Relaxed structures from a DFT study of these cases:
- Pt (Fm-3m)
- pseudomorphic Pt on W(110)

They can include metastable forms and reference structures, such as a clean host or a free molecule. Learned potentials proposed many of the starting structures, and made any amorphous part.

Whole layers (PtW8), relaxed in r2SCAN+rVV10 with the first 2 atoms held:
9
Lattice="2.738 0 0 1.8254 2.5814 0 0 0 37.6" pbc="T T F"
W 0 0 2
W 0.913 1.291 4.236
W 1.825 2.58 6.476
W 3.649 1.289 8.71
W 2.735 0 10.953
W 3.644 1.293 13.185
W 2.721 0.008 15.416
W 3.608 1.315 17.637
Pt 2.234 2.287 19.727

Whole layers (PtW8), relaxed in r2SCAN+rVV10 with the first 2 atoms held:
9
Lattice="2.738 0 0 1.8254 2.5814 0 0 0 37.6" pbc="T T F"
W 0 0 2
W 0.913 1.291 4.236
W 1.827 2.58 6.476
W 0.916 1.287 8.709
W 1.832 2.575 10.952
W 0.924 1.281 13.185
W 1.846 2.564 15.416
W 0.958 1.255 17.636
Pt 2.334 0.283 19.726

Whole layers (PtW8), relaxed in PBEsol with the first 2 atoms held:
9
Lattice="2.7319 0 0 1.8212 2.5756 0 0 0 37.5154" pbc="T T F"
W 0 0 1.996
W 0.911 1.288 4.226
W 2.731 0.001 6.459
W 3.641 1.289 8.686
W 2.729 0.002 10.924
W 3.637 1.292 13.151
W 2.717 0.011 15.377
W 3.603 1.317 17.595
Pt 2.241 2.281 19.682

Whole layers (PtW8), relaxed in rev-vdW-DF2 with the first 2 atoms held:
9
Lattice="2.747 0 0 1.8314 2.5899 0 0 0 37.7237" pbc="T T F"
W 0 0 2.007
W 0.916 1.295 4.249
W 2.746 0 6.495
W 3.662 1.295 8.736
W 2.744 0 10.987
W 3.658 1.297 13.227
W 2.733 0.008 15.465
W 3.623 1.321 17.694
Pt 2.257 2.287 19.802

Whole layers (PtW8), relaxed in RPBE with the first 2 atoms held:
9
Lattice="2.7691 0 0 1.8461 2.6108 0 0 0 38.0271" pbc="T T F"
W 0 0 2.023
W 0.923 1.305 4.284
W 1.846 2.61 6.549
W 3.691 1.305 8.806
W 2.766 0.001 11.075
W 3.687 1.308 13.332
W 2.755 0.009 15.588
W 3.653 1.332 17.833
Pt 2.274 2.307 19.957

Whole layers (Pt2W8), relaxed in r2SCAN+rVV10 with the first 2 atoms held:
10
Lattice="2.738 0 0 1.8254 2.5814 0 0 0 37.6" pbc="T T F"
W 0 0 2
W 0.913 1.291 4.236
W 2.737 0.001 6.475
W 3.649 1.294 8.709
W 2.734 0.005 10.951
W 3.644 1.298 13.183
W 2.718 0.017 15.421
W 3.605 1.326 17.657
Pt 2.229 2.299 19.745
Pt 1.67 0.75 21.99

Whole layers (Pt2W8), relaxed in PBEsol with the first 2 atoms held:
10
Lattice="2.7319 0 0 1.8212 2.5756 0 0 0 37.5154" pbc="T T F"
W 0 0 1.995
W 0.911 1.288 4.226
W 2.73 0.001 6.459
W 3.64 1.289 8.687
W 2.728 0.002 10.925
W 3.637 1.292 13.152
W 2.713 0.013 15.384
W 3.596 1.32 17.617
Pt 2.236 2.282 19.706
Pt 1.682 0.737 21.939

Whole layers (Pt2W8), relaxed in rev-vdW-DF2 with the first 2 atoms held:
10
Lattice="2.747 0 0 1.8314 2.5899 0 0 0 37.7237" pbc="T T F"
W 0 0 2.007
W 0.916 1.295 4.249
W 2.746 0.001 6.495
W 3.662 1.296 8.736
W 2.745 0.002 10.986
W 3.659 1.298 13.226
W 2.731 0.013 15.471
W 3.619 1.327 17.716
Pt 2.254 2.292 19.82
Pt 1.705 0.731 22.089

Whole layers (Pt2W8), relaxed in RPBE with the first 2 atoms held:
10
Lattice="2.7691 0 0 1.8461 2.6108 0 0 0 38.0271" pbc="T T F"
W 0 0 2.023
W 0.923 1.305 4.284
W 2.768 0.001 6.548
W 3.69 1.307 8.806
W 2.765 0.002 11.073
W 3.685 1.31 13.33
W 2.748 0.013 15.593
W 3.643 1.338 17.853
Pt 2.261 2.314 19.97
Pt 1.705 0.74 22.267

Whole layers (Pt3W8), relaxed in r2SCAN+rVV10 with the first 2 atoms held:
11
Lattice="2.738 0 0 1.8254 2.5814 0 0 0 37.6" pbc="T T F"
W 0 0 2
W 0.913 1.291 4.236
W 2.735 0.003 6.476
W 3.644 1.297 8.709
W 2.728 0.009 10.95
W 3.636 1.304 13.183
W 2.712 0.022 15.42
W 3.604 1.328 17.649
Pt 2.241 2.291 19.759
Pt 1.739 0.713 22.007
Pt 2.326 2.229 24.188

Whole layers (Pt3W8), relaxed in r2SCAN+rVV10 with the first 2 atoms held:
11
Lattice="2.738 0 0 1.8254 2.5814 0 0 0 37.6" pbc="T T F"
W 0 0 2
W 0.913 1.291 4.236
W 2.737 0 6.476
W 3.649 1.292 8.71
W 2.734 0.002 10.951
W 3.644 1.295 13.184
W 2.722 0.011 15.421
W 3.613 1.317 17.65
Pt 2.238 2.287 19.762
Pt 1.786 0.673 22.009
Pt 3.145 1.657 24.174

Whole layers (Pt3W8), relaxed in PBEsol with the first 2 atoms held:
11
Lattice="2.7319 0 0 1.8212 2.5756 0 0 0 37.5154" pbc="T T F"
W 0 0 1.995
W 0.911 1.288 4.226
W 2.731 0.001 6.459
W 3.64 1.29 8.687
W 2.728 0.004 10.924
W 3.636 1.295 13.152
W 2.713 0.016 15.383
W 3.6 1.321 17.61
Pt 2.237 2.284 19.723
Pt 1.781 0.678 21.962
Pt 3.133 1.66 24.116

Whole layers (Pt3W8), relaxed in rev-vdW-DF2 with the first 2 atoms held:
11
Lattice="2.747 0 0 1.8314 2.5899 0 0 0 37.7237" pbc="T T F"
W 0 0 2.007
W 0.916 1.295 4.249
W 0 0 6.495
W 3.662 1.295 8.735
W 2.746 0.001 10.983
W 3.659 1.298 13.223
W 2.733 0.01 15.466
W 3.626 1.321 17.704
Pt 2.259 2.285 19.831
Pt 1.804 0.667 22.101
Pt 3.169 1.652 24.29

Whole layers (Pt3W8), relaxed in RPBE with the first 2 atoms held:
11
Lattice="2.7691 0 0 1.8461 2.6108 0 0 0 38.0271" pbc="T T F"
W 0 0 2.023
W 0.923 1.305 4.284
W 2.767 0.003 6.548
W 3.688 1.31 8.805
W 2.762 0.008 11.071
W 3.681 1.317 13.328
W 2.746 0.02 15.59
W 3.645 1.343 17.844
Pt 2.265 2.317 19.986
Pt 1.81 0.683 22.286
Pt 3.188 1.676 24.5

Whole layers (PtW8), relaxed in r2SCAN+rVV10 with the first 2 atoms held:
9
Lattice="2.738 0 0 1.8254 2.5814 0 0 0 37.6" pbc="T T F"
W 0 0 2
W 0.913 1.291 4.236
W 1.825 2.579 6.474
W 0.912 1.285 8.709
W 1.827 2.572 10.946
W 0.92 1.275 13.182
W 1.837 2.561 15.398
Pt 3.225 1.58 17.602
W 1.91 2.508 19.76

Whole layers (PtW8), relaxed in PBEsol with the first 2 atoms held:
9
Lattice="2.7319 0 0 1.8212 2.5756 0 0 0 37.5154" pbc="T T F"
W 0 0 1.996
W 0.911 1.288 4.226
W 2.731 0.001 6.457
W 3.641 1.289 8.687
W 1.822 2.575 10.918
W 0.918 1.283 13.148
W 1.836 2.565 15.361
Pt 3.206 1.598 17.561
W 1.894 2.525 19.716

Whole layers (PtW8), relaxed in rev-vdW-DF2 with the first 2 atoms held:
9
Lattice="2.747 0 0 1.8314 2.5899 0 0 0 37.7237" pbc="T T F"
W 0 0 2.007
W 0.916 1.295 4.249
W 0 0 6.492
W 0.916 1.294 8.735
W 1.835 2.587 10.979
W 0.927 1.287 13.222
W 1.85 2.577 15.445
Pt 3.228 1.605 17.663
W 1.91 2.536 19.838

Whole layers (PtW8), relaxed in RPBE with the first 2 atoms held:
9
Lattice="2.7691 0 0 1.8461 2.6108 0 0 0 38.0271" pbc="T T F"
W 0 0 2.023
W 0.923 1.305 4.284
W 0 0 6.546
W 0.924 1.305 8.806
W 1.85 2.609 11.068
W 0.934 1.299 13.33
W 1.865 2.599 15.569
Pt 3.253 1.62 17.808
W 1.927 2.556 19.997
